Relaxed structures from a DFT study of an O vacancy near the interface of amorphous Al2O3 on amorphous In3GaZn2O8

They can include metastable forms and reference structures, such as a clean host or a free molecule. Learned potentials proposed many of the starting structures, and made any amorphous part.

A periodic cell (Al52Ga10In30O157Zn20, charge +2), relaxed in r2SCAN:
269
Lattice="11 0 0 0 11 0 0 0 26.1985" pbc="T T T"
O 0.361 10.094 0.212
In 8.302 3.473 0.306
O 7.512 9.413 0.274
In 2.52 3.722 0.6
O 5.563 7.079 0.634
Zn 6.864 0.166 0.822
Zn 3.558 0.323 0.769
O 9.241 5.141 1.038
Ga 5.719 5.19 1.054
In 3.493 7.428 1.134
In 9.376 9.115 1.123
O 5.941 3.152 1.166
O 1.34 7.734 1.213
O 3.837 5.166 1.443
In 0.098 6.028 1.45
Zn 0.015 2.494 1.574
O 9.153 2.239 1.736
O 3.261 9.685 1.797
O 3.279 2.029 1.925
Zn 1.311 9.702 1.96
O 1.003 4.008 2.316
O 9.418 7.472 2.449
O 5.83 0.117 2.475
O 0.811 0.81 2.529
O 8.811 10.518 2.615
Zn 8.415 5.712 2.688
In 5.31 2.109 2.813
O 6.485 5.565 2.801
O 3.962 7.225 3.213
Ga 2.293 1.504 3.428
Zn 4.085 5.16 3.418
Ga 10.3 0.152 3.475
Zn 8.827 2.775 3.526
O 0.188 9.47 3.645
In 4.25 9.484 3.635
O 0.552 6.509 3.701
O 7.126 2.02 4.007
O 9.383 4.538 4.094
Ga 10.164 7.738 4.146
O 6.141 8.95 4.191
In 7.231 10.726 4.159
O 4.616 3.449 4.292
Zn 2.324 7.09 4.326
O 3.514 0.427 4.36
In 0.569 4.433 4.373
O 9.973 1.508 4.641
In 6.367 6.927 4.555
O 1.655 2.505 4.847
O 2.619 5.244 4.879
O 8.503 7.172 5.072
O 2.972 8.679 5.255
Zn 1.201 9.463 5.322
In 6.29 2.953 5.684
O 6.703 5.067 5.72
O 8.674 10.217 5.73
O 10.86 8.112 5.92
O 6.22 0.556 5.987
In 3.155 3.619 5.951
In 8.842 5.107 6.097
Zn 4.213 0.636 6.165
O 5.306 7.208 6.391
In 8.992 1.163 6.476
Zn 1.071 1.42 6.461
O 0.03 4.729 6.468
O 8.093 3.099 6.838
O 1.402 10.563 6.827
In 8.914 8.46 6.902
O 4.629 2.518 6.98
Zn 0.379 6.557 7.034
In 3.864 8.309 7.241
Zn 5.756 5.662 7.38
O 2.039 2.776 7.549
O 9.416 6.518 7.648
O 10.586 1.614 7.659
O 4.258 10.359 7.668
O 1.874 7.696 7.925
In 6.399 10.61 7.868
Ga 1.059 9.467 8.244
O 7.378 8.853 8.286
O 8.029 0.835 8.37
O 4.084 5.135 8.411
In 0.216 3.309 8.703
O 6.942 5.11 8.83
O 10.272 9.286 8.79
In 3.579 3.071 8.921
In 7.61 2.995 8.961
Zn 8.744 5.792 9.293
Zn 2.385 6.302 9.318
O 4.627 8.23 9.517
O 9.403 3.972 9.609
O 1.76 4.315 9.742
O 1.827 10.083 9.771
In 9.431 0.201 9.859
In 3.888 10.223 9.904
O 5.592 3.027 9.953
O 5.943 10.694 10.049
In 5.282 5.137 10.243
In 6.721 8.422 10.245
O 3.336 1.491 10.304
O 10.813 1.677 10.353
Ga 10.364 8.135 10.375
O 0.662 6.875 10.513
O 8.667 7.327 10.482
Zn 1.411 0.749 10.626
O 8.043 1.663 10.819
Zn 6.149 1.404 10.966
O 3.414 6.099 11.04
O 6.191 6.54 11.387
O 9.995 9.662 11.451
In 9.423 2.905 11.719
In 1.574 5.2 11.737
In 4.438 7.634 12.039
O 3.701 9.712 12.032
Ga 3.416 2.111 12.101
Zn 8.07 6.334 12.132
O 0.057 3.915 12.337
O 8.068 4.452 12.437
O 6.299 8.875 12.378
O 2.031 0.963 12.484
O 3.148 3.82 12.602
O 5.101 1.42 12.715
Zn 5.324 10.442 12.928
Ga 9.931 9.057 13.215
O 9.973 1.434 13.316
O 8.682 7.666 13.404
O 0.597 8.31 13.603
In 2.366 9.481 13.613
Ga 0.745 1.321 13.722
O 1.117 5.57 13.946
O 3.485 7.587 13.86
O 5.718 3.998 14.063
Al 0.064 4.172 14.069
Al 7.616 4.228 14.137
Zn 3.87 4.609 14.183
Ga 5.866 2.186 14.274
O 7.67 2.436 14.461
In 7.118 8.549 14.46
O 6.263 10.476 14.626
O 0.998 2.833 14.721
O 1.143 10.825 14.675
O 9.501 4.54 14.798
Al 0.768 7.03 14.825
O 9.384 9.932 14.77
In 9.092 1.075 15.221
O 7.321 5.693 15.232
O 10.221 7.211 15.736
Al 3.659 7.637 15.739
O 3.065 9.381 15.652
O 4.063 5.756 15.77
Al 9.007 5.913 15.847
O 5.642 7.682 15.831
O 5.186 1.59 15.903
O 1.938 6.885 16.11
Al 9.773 8.915 16.227
Al 6.08 0.066 16.272
O 2.981 3.526 16.282
Al 5.802 5.838 16.272
Al 1.804 10.457 16.314
Al 1.234 2.626 16.513
O 8.079 8.471 16.538
Al 2.359 5.195 16.633
O 10.371 2.053 16.655
O 7.759 0.397 16.759
O 2.052 1.105 16.866
Al 4.495 2.889 16.963
O 0.613 4.301 17.02
O 0.254 9.65 16.958
O 5.742 4.17 17.123
O 5.471 9.821 17.348
Al 9.774 3.534 17.439
O 8.876 5.093 17.401
Al 6.551 8.263 17.423
O 8.023 2.843 17.843
O 3.856 7.721 17.801
O 6.629 6.396 17.877
Al 7.261 4.436 18.051
O 2.57 10.204 18.187
Al 7.886 1.185 18.346
Al 4.082 9.364 18.327
O 4.188 2.022 18.442
O 2.527 5.302 18.391
Al 2.514 1.097 18.701
Al 0.801 9.575 18.692
O 1.397 2.554 18.77
Al 2.717 6.949 18.913
Al 1.108 4.363 19.067
O 6.441 0.561 19.169
O 10.161 3.465 19.222
O 1.315 7.955 19.155
O 6.813 8.534 19.194
O 10.146 9.064 19.328
O 9.309 0.844 19.357
Al 10.868 1.823 19.544
O 0.013 5.71 19.489
O 0.787 0.187 19.557
Al 7.196 6.798 19.635
O 7.481 4.734 19.816
Al 5.045 1.517 19.943
Al 10.65 7.408 19.93
Al 9.406 5.016 20.024
O 8.9 6.787 20.03
O 4.513 9.342 20.125
Al 6.361 9.96 20.287
Al 9.452 10.329 20.288
O 3.34 0.847 20.377
O 3.43 6.763 20.512
O 5.918 6.383 20.827
O 5.887 2.826 20.925
O 1.853 4.278 20.858
O 7.943 10.183 21.091
O 0.424 1.889 21.275
Al 6.095 4.638 21.279
Al 4.803 7.746 21.278
O 5.537 0.346 21.404
Al 0.926 0.173 21.476
Al 3.767 10.456 21.488
Al 2.938 5.477 21.603
O 0.132 7.404 21.645
O 2.051 9.806 21.559
O 9.747 4.648 21.733
O 10.383 10.397 21.764
O 6.148 8.748 21.949
Al 1.386 3.076 22.069
O 4.352 4.556 22.181
Al 6.412 1.69 22.255
Al 1.688 8.132 22.401
Al 0.139 5.745 22.563
O 3.618 8.248 22.583
O 8.106 2.12 22.701
Al 7.55 9.471 22.657
O 7.141 4.762 22.8
O 1.921 6.294 22.779
Al 8.697 3.85 22.912
O 2.772 2.37 22.967
O 0.692 4.048 23.304
O 3.94 10.869 23.321
O 0.981 0.401 23.458
Al 4.118 3.388 23.504
O 8.982 8.83 23.486
Al 10.451 9.958 23.457
O 7.013 10.938 23.647
O 5.556 2.348 23.681
Al 2.621 0.85 23.891
O 0.742 8.772 23.889
O 10.136 5.934 24.004
O 5.001 6.369 24.089
Al 8.325 1.173 24.237
Al 6.546 5.679 24.228
Al 4.102 7.82 24.214
Al 5.356 10.702 24.376
Al 9.287 7.347 24.49
O 9.782 0.254 24.59
O 9.276 3.493 24.562
O 7.569 7.024 24.845
O 5.348 9.003 24.832
Al 10.971 4.08 24.896
O 3.983 3.367 25.288
Al 0.471 0.677 25.363
O 2.799 8.002 25.382
O 2.3 0.724 25.581
Al 5.652 2.553 25.598
O 6.561 4.519 25.572
O 7.419 1.72 25.661
Al 1.003 8.407 25.66
O 5.147 0.704 25.839
O 0.355 2.432 25.82
Al 6.531 8.12 25.824
O 10.233 7.809 25.899
O 1.03 5.007 25.996

A periodic cell (Al52Ga10In30O157Zn20), relaxed in r2SCAN:
269
Lattice="11 0 0 0 11 0 0 0 26.1985" pbc="T T T"
O 7.529 9.466 0.248
O 0.339 10.053 0.212
In 8.224 3.524 0.4
O 5.519 7.149 0.625
In 2.542 3.709 0.667
Zn 6.953 0.242 0.817
Zn 3.607 0.314 0.796
O 9.228 5.173 1.025
O 5.954 3.188 1.149
Ga 5.712 5.259 1.056
In 3.449 7.445 1.124
In 9.383 9.091 1.094
O 1.296 7.706 1.17
O 3.833 5.199 1.423
In 0.102 5.982 1.474
O 9.153 2.244 1.711
Zn 0.028 2.379 1.655
O 3.264 9.655 1.772
O 3.274 2.012 1.937
Zn 1.323 9.715 1.968
O 1.013 3.942 2.311
O 5.85 0.14 2.413
O 9.44 7.475 2.418
O 0.851 0.758 2.596
O 8.849 10.52 2.565
Zn 8.444 5.728 2.719
In 5.322 2.127 2.803
O 6.518 5.615 2.756
O 3.911 7.229 3.191
Zn 4.072 5.16 3.422
Ga 2.325 1.515 3.505
Zn 8.844 2.753 3.528
Ga 10.299 0.062 3.561
O 0.228 9.408 3.639
In 4.249 9.424 3.626
O 0.543 6.468 3.663
O 7.142 1.993 3.961
O 9.428 4.521 4.062
Ga 10.181 7.715 4.131
O 6.168 8.915 4.105
In 7.244 10.709 4.133
O 4.67 3.507 4.223
O 3.54 0.351 4.316
Zn 2.298 7.078 4.344
In 0.614 4.377 4.388
O 10.032 1.541 4.573
In 6.398 6.9 4.571
O 2.599 5.234 4.815
O 1.765 2.53 4.943
O 8.526 7.151 5.025
O 2.966 8.66 5.276
Zn 1.193 9.431 5.36
O 8.885 10.196 5.52
In 6.306 2.935 5.635
O 6.791 5.037 5.699
O 10.851 8.068 5.913
O 6.332 0.459 5.974
Zn 4.298 0.552 6.093
In 8.895 5.049 6.085
In 3.162 3.843 6.191
O 5.291 7.115 6.342
In 9.153 1.097 6.438
O 0.081 4.75 6.458
Zn 1.282 1.459 6.603
O 4.592 2.389 6.707
O 8.149 3.001 6.733
In 8.88 8.466 6.843
O 1.252 10.562 6.841
Zn 0.357 6.556 7.082
In 3.907 8.285 7.225
Zn 5.778 5.566 7.376
O 10.671 1.851 7.542
O 9.355 6.49 7.649
O 4.275 10.365 7.678
O 2.197 2.708 7.798
O 4.035 4.86 7.878
O 1.809 7.733 7.933
In 6.411 10.812 8.002
O 7.24 8.85 8.067
O 8.335 0.628 8.344
Ga 1.016 9.466 8.276
In 0.311 3.381 8.742
In 4.058 2.843 8.805
In 7.751 2.833 8.841
O 10.233 9.251 8.821
O 6.832 4.869 8.875
O 5.935 1.802 9.025
Zn 8.592 5.694 9.249
O 4.465 8.121 9.328
Zn 2.158 6.59 9.5
O 9.383 3.933 9.633
O 1.516 4.697 9.731
O 1.81 10.116 9.771
In 3.88 10.132 9.896
In 9.511 0.158 10
In 6.57 8.2 9.952
O 6.008 10.303 10.225
O 3.488 1.399 10.318
O 10.873 1.699 10.355
O 8.543 7.283 10.411
Ga 10.215 8.129 10.386
In 5.043 4.861 10.467
Zn 1.526 0.85 10.556
O 0.607 7.081 10.771
Zn 6.229 1.163 10.876
O 8.092 1.589 10.865
O 3.295 6.204 11.104
O 6.084 6.501 11.235
O 9.893 9.63 11.509
In 9.394 2.954 11.698
In 1.507 5.248 11.791
O 3.707 9.642 12.033
Ga 3.507 2.15 12.054
Zn 7.926 6.379 12.112
In 4.444 7.557 12.185
O 0.008 3.944 12.393
O 2.093 1.013 12.462
O 8.043 4.491 12.494
O 6.206 8.666 12.641
O 5.188 1.385 12.652
O 3.104 3.812 12.663
Zn 5.367 10.373 12.895
O 9.996 1.443 13.308
Ga 9.916 8.997 13.25
O 8.688 7.601 13.449
In 2.365 9.495 13.615
Ga 0.781 1.362 13.664
O 0.591 8.344 13.704
O 3.391 7.581 13.945
O 1.085 5.574 14.036
O 5.697 3.938 14.121
Al 0.03 4.182 14.12
Ga 5.906 2.108 14.249
Al 7.587 4.222 14.178
Zn 3.828 4.495 14.283
O 7.692 2.431 14.485
In 7.127 8.556 14.522
O 6.312 10.555 14.627
O 0.987 2.842 14.73
O 1.174 10.881 14.664
O 9.374 9.918 14.793
O 9.481 4.522 14.896
Al 0.774 7.05 14.892
In 9.125 1.066 15.203
O 7.293 5.689 15.278
O 3.066 9.411 15.69
O 4.043 5.768 15.807
O 10.216 7.223 15.798
Al 3.635 7.656 15.783
O 5.202 1.601 15.92
Al 8.983 5.942 15.877
O 5.621 7.692 15.883
O 1.924 6.91 16.198
Al 6.109 0.088 16.285
O 2.995 3.538 16.27
Al 5.774 5.855 16.307
Al 9.77 8.93 16.259
Al 1.802 10.497 16.306
Al 1.226 2.636 16.504
O 8.072 8.473 16.577
O 10.377 2.063 16.667
Al 2.359 5.208 16.654
O 7.792 0.407 16.774
O 2.057 1.135 16.886
Al 4.508 2.895 16.966
O 0.629 4.313 17.02
O 0.257 9.689 16.963
O 5.727 4.191 17.162
Al 9.767 3.562 17.405
Al 6.531 8.274 17.448
O 5.475 9.847 17.359
O 8.876 5.136 17.45
O 8.02 2.879 17.828
O 3.855 7.745 17.837
O 6.616 6.411 17.909
Al 7.252 4.466 18.069
O 2.568 10.244 18.214
Al 7.893 1.223 18.341
Al 4.074 9.398 18.327
O 2.533 5.31 18.416
O 4.191 2.055 18.46
Al 2.523 1.135 18.718
Al 0.807 9.615 18.696
O 1.408 2.583 18.799
Al 2.7 6.968 18.927
Al 1.094 4.385 19.069
O 6.44 0.607 19.153
O 10.172 3.495 19.188
O 1.31 7.994 19.164
O 6.797 8.556 19.212
O 10.137 9.1 19.314
O 9.308 0.887 19.361
O 0.01 5.756 19.44
Al 10.867 1.858 19.547
O 0.773 0.218 19.568
Al 7.183 6.82 19.657
O 7.475 4.763 19.831
Al 10.639 7.441 19.914
Al 5.057 1.566 19.97
Al 9.406 5.044 19.965
O 8.894 6.816 20.02
O 4.502 9.378 20.126
Al 6.348 10.005 20.276
Al 9.45 10.367 20.279
O 3.328 0.9 20.397
O 3.401 6.793 20.537
O 5.901 6.411 20.843
O 1.809 4.326 20.895
O 5.898 2.855 20.964
O 7.934 10.225 21.067
O 0.413 1.919 21.284
Al 6.105 4.659 21.308
Al 4.79 7.781 21.288
O 5.54 0.386 21.381
Al 0.924 0.205 21.487
O 2.046 9.835 21.549
Al 3.765 10.502 21.48
O 9.808 4.643 21.64
Al 2.911 5.514 21.638
O 0.115 7.435 21.63
O 10.374 10.431 21.76
O 6.13 8.8 21.955
Al 1.343 3.115 22.095
O 4.331 4.59 22.196
Al 6.476 1.694 22.31
Al 1.665 8.166 22.396
Al 0.075 5.767 22.54
O 3.589 8.271 22.585
O 8.139 2.295 22.698
Al 7.511 9.584 22.655
O 7.148 4.867 22.821
O 1.855 6.311 22.808
O 2.736 2.426 23.005
Al 8.784 4.101 22.985
O 0.608 4.056 23.349
O 3.95 10.919 23.294
O 0.997 0.43 23.446
Al 10.4 9.992 23.449
Al 4.11 3.422 23.518
O 8.928 8.898 23.472
O 6.985 0.084 23.567
O 5.552 2.404 23.686
O 9.769 5.89 23.774
Al 2.631 0.874 23.895
O 0.704 8.807 23.867
O 4.944 6.413 24.084
Al 6.499 5.756 24.236
Al 4.086 7.886 24.22
Al 8.518 1.506 24.27
Al 9.186 7.379 24.429
Al 5.373 10.784 24.357
O 9.802 0.317 24.581
O 9.314 3.354 24.608
O 7.492 7.111 24.85
O 5.331 9.079 24.82
Al 0.044 3.833 24.986
O 3.966 3.381 25.302
Al 0.513 0.591 25.373
O 2.764 8.03 25.359
O 2.334 0.615 25.573
Al 5.644 2.572 25.594
O 6.555 4.6 25.575
Al 0.969 8.391 25.637
O 7.425 1.781 25.654
O 5.151 0.754 25.827
O 10.207 7.777 25.799
Al 6.493 8.206 25.844
O 0.427 2.312 25.882
O 0.991 4.931 25.995

A periodic cell (Al52Ga10In30O157Zn20, charge +2), relaxed in HSE06:
269
Lattice="11 0 0 0 11 0 0 0 26.1985" pbc="T T T"
In 8.288 3.509 0.3
O 7.611 9.457 0.273
O 0.416 10.128 0.25
In 2.598 3.78 0.565
O 5.626 7.155 0.595
Zn 6.931 0.212 0.759
Zn 3.601 0.389 0.828
O 9.496 5.071 0.885
Ga 5.769 5.253 0.97
O 6.013 3.18 1.11
In 9.473 9.166 1.09
In 3.645 7.59 1.196
O 1.487 7.8 1.202
O 3.917 5.218 1.398
In 0.262 6.108 1.365
Zn 10.95 2.708 1.566
O 9.083 2.351 1.835
O 3.389 9.757 1.922
O 3.303 2.106 1.984
Zn 1.435 9.75 1.973
O 1.074 4.156 2.281
O 5.968 0.37 2.425
O 9.539 7.523 2.379
O 0.757 1.055 2.473
Zn 8.657 5.707 2.514
O 6.742 5.561 2.568
O 8.879 10.541 2.651
In 5.346 2.247 2.778
O 4.076 7.199 3.261
Ga 10.368 0.271 3.402
Zn 3.988 5.174 3.379
Ga 2.2 1.706 3.469
Zn 8.783 2.807 3.631
O 6.229 8.902 3.551
O 0.283 9.606 3.585
O 0.627 6.661 3.671
In 4.309 9.671 3.871
O 9.399 4.586 4.042
In 7.205 10.671 4.019
In 6.527 7.021 4.112
Ga 10.249 7.88 4.101
O 4.708 3.554 4.17
In 0.609 4.598 4.318
Zn 2.392 7.172 4.316
O 2.933 0.32 4.441
O 7.242 1.97 4.522
O 10.06 1.448 4.773
O 1.619 2.751 4.891
O 2.659 5.325 4.867
O 8.576 7.322 4.964
O 3.018 8.69 5.326
Zn 1.352 9.747 5.261
O 5.46 10.86 5.349
O 6.56 5.479 5.531
In 6.089 3.389 5.702
O 10.831 8.414 5.868
In 8.865 5.361 5.982
O 8.168 10.328 5.964
Zn 3.841 0.707 6.203
In 8.589 1.485 6.285
Zn 0.682 1.609 6.328
O 0.03 5.062 6.295
In 2.932 4.025 6.364
O 7.947 3.525 6.747
O 4.424 2.562 6.84
O 5.769 8.103 6.764
O 1.377 10.839 6.823
Zn 0.378 6.802 7.003
In 8.988 8.647 6.963
Zn 5.87 6.217 7.195
In 6.282 10.271 7.233
In 3.779 8.386 7.301
O 1.782 2.768 7.629
O 9.336 6.706 7.614
O 10.13 1.547 7.694
O 4.053 5.381 7.781
O 4.23 10.484 7.821
O 7.258 1.175 7.928
O 1.741 7.937 7.876
Ga 1.01 9.699 8.185
O 6.858 5.36 8.664
O 7.688 9.525 8.699
O 10.283 9.33 8.766
In 7.342 3.242 8.854
In 3.434 2.771 8.971
In 0.092 2.955 9.059
In 8.84 0.372 9.227
Zn 8.718 5.84 9.229
O 4.128 8.141 9.41
O 9.292 3.977 9.541
O 5.331 3.337 9.743
In 4.972 5.439 9.772
Zn 2.338 7.36 9.795
O 1.763 10.073 9.804
In 3.843 10.191 10.016
O 1.804 3.648 10.061
Ga 10.362 8.183 10.349
O 3.777 1.317 10.411
O 10.358 1.341 10.35
O 7.703 1.825 10.533
O 0.633 6.883 10.518
O 8.684 7.356 10.51
In 6.868 8.578 10.488
O 5.871 10.441 10.686
Zn 5.826 1.48 10.835
Zn 0.594 0.012 11.035
O 3.325 6.066 11.044
O 6.105 6.627 11.066
O 10.309 9.54 11.63
In 9.191 2.737 11.736
In 1.595 4.964 11.704
Ga 3.267 1.985 12.106
Zn 8.01 6.269 12.111
O 3.674 9.453 12.105
O 10.878 3.815 12.245
In 4.513 7.414 12.248
O 1.789 0.926 12.29
O 7.963 4.396 12.471
O 6.295 8.581 12.646
O 3.057 3.674 12.716
O 4.964 1.341 12.801
Zn 5.429 10.348 12.791
O 9.925 1.33 13.336
Ga 10.021 8.86 13.32
O 8.702 7.554 13.433
Ga 0.712 1.217 13.729
In 2.443 9.287 13.732
O 0.675 8.187 13.777
O 1.033 5.445 13.885
Al 10.976 4.056 13.981
O 3.503 7.38 13.994
O 5.679 3.893 14.187
Al 7.553 4.131 14.177
Ga 5.815 2.062 14.286
Zn 3.812 4.405 14.323
O 7.635 2.32 14.404
In 7.173 8.484 14.572
O 6.32 10.433 14.623
O 0.959 2.758 14.679
O 1.307 10.785 14.672
O 9.464 4.418 14.804
O 9.457 9.826 14.823
Al 0.781 6.84 14.889
In 9.046 0.985 15.234
O 7.32 5.586 15.291
O 10.225 7.083 15.786
O 3.079 9.241 15.752
O 4.087 5.641 15.907
Al 9.013 5.784 15.866
Al 3.677 7.495 15.857
O 5.672 7.576 15.911
O 5.205 1.496 15.959
O 1.941 6.71 16.169
O 3.013 3.412 16.265
Al 5.824 5.736 16.346
Al 9.823 8.805 16.274
Al 6.104 10.976 16.28
Al 1.841 10.383 16.357
Al 1.214 2.536 16.46
O 10.366 1.982 16.63
O 8.113 8.407 16.59
Al 2.403 5.066 16.724
O 7.772 0.326 16.792
O 2.015 1.041 16.927
Al 4.529 2.792 17.008
O 0.299 9.56 16.992
O 0.667 4.176 17.079
O 5.77 4.071 17.21
O 8.913 4.991 17.433
O 5.503 9.738 17.372
Al 9.799 3.431 17.483
Al 6.579 8.175 17.466
O 8.057 2.758 17.89
O 6.678 6.304 17.93
O 3.868 7.64 17.859
Al 7.3 4.35 18.103
O 2.603 10.149 18.229
Al 7.909 1.103 18.381
Al 4.111 9.293 18.354
O 4.193 1.94 18.488
O 2.57 5.204 18.47
Al 0.844 9.507 18.73
Al 2.527 1.037 18.755
O 1.434 2.482 18.898
Al 2.744 6.863 18.974
Al 1.136 4.277 19.122
O 6.464 0.492 19.206
O 1.355 7.887 19.199
O 6.844 8.458 19.227
O 10.19 3.397 19.264
O 9.35 0.782 19.376
O 10.195 9.001 19.371
O 0.052 5.646 19.502
O 0.81 0.12 19.602
Al 10.899 1.765 19.607
Al 7.238 6.729 19.667
O 7.527 4.66 19.863
Al 5.059 1.435 19.987
Al 9.448 4.962 20.036
O 8.943 6.724 20.039
Al 10.691 7.341 19.96
O 4.555 9.275 20.149
Al 6.401 9.892 20.315
Al 9.512 10.279 20.318
O 3.361 0.763 20.432
O 3.474 6.713 20.567
O 5.96 6.321 20.849
O 1.867 4.259 20.933
O 5.903 2.757 20.957
O 7.992 10.142 21.097
O 0.452 1.837 21.337
Al 6.134 4.574 21.297
Al 4.869 7.695 21.305
O 5.568 0.272 21.437
Al 0.975 0.129 21.494
Al 3.796 10.358 21.536
O 2.066 9.751 21.591
O 9.799 4.631 21.749
Al 2.979 5.44 21.661
O 0.173 7.341 21.677
O 10.423 10.378 21.805
O 6.226 8.701 21.965
Al 1.402 3.039 22.119
O 4.398 4.516 22.216
Al 6.477 1.609 22.265
Al 1.722 8.096 22.424
Al 0.195 5.698 22.586
O 3.681 8.281 22.58
O 8.158 2.125 22.658
Al 7.609 9.473 22.681
O 7.185 4.751 22.806
O 1.976 6.282 22.829
Al 8.732 3.842 22.899
O 2.794 2.34 23.006
O 0.709 4.021 23.34
O 3.962 10.85 23.358
O 1.017 0.365 23.517
Al 4.17 3.325 23.498
O 9.047 8.85 23.531
Al 10.519 9.986 23.504
O 7.083 10.991 23.617
O 5.598 2.278 23.686
Al 2.65 0.825 23.933
O 0.792 8.757 23.906
O 10.178 5.886 24.04
O 5.092 6.45 24.039
Al 8.43 1.274 24.23
Al 6.617 5.731 24.195
Al 4.201 7.899 24.215
Al 5.423 10.763 24.353
O 9.282 3.42 24.545
Al 9.391 7.352 24.502
O 9.83 0.287 24.632
O 5.477 9.062 24.798
Al 10.96 4.133 24.924
O 7.664 7.047 24.852
O 4.056 3.364 25.278
Al 0.502 0.734 25.416
O 2.928 8.127 25.406
O 6.625 4.589 25.548
O 2.331 0.781 25.63
O 7.464 1.742 25.645
Al 5.69 2.526 25.583
Al 1.119 8.456 25.663
O 5.181 0.711 25.846
Al 6.633 8.171 25.801
O 0.341 2.482 25.854
O 1.145 5.032 25.936
O 10.356 7.816 25.904
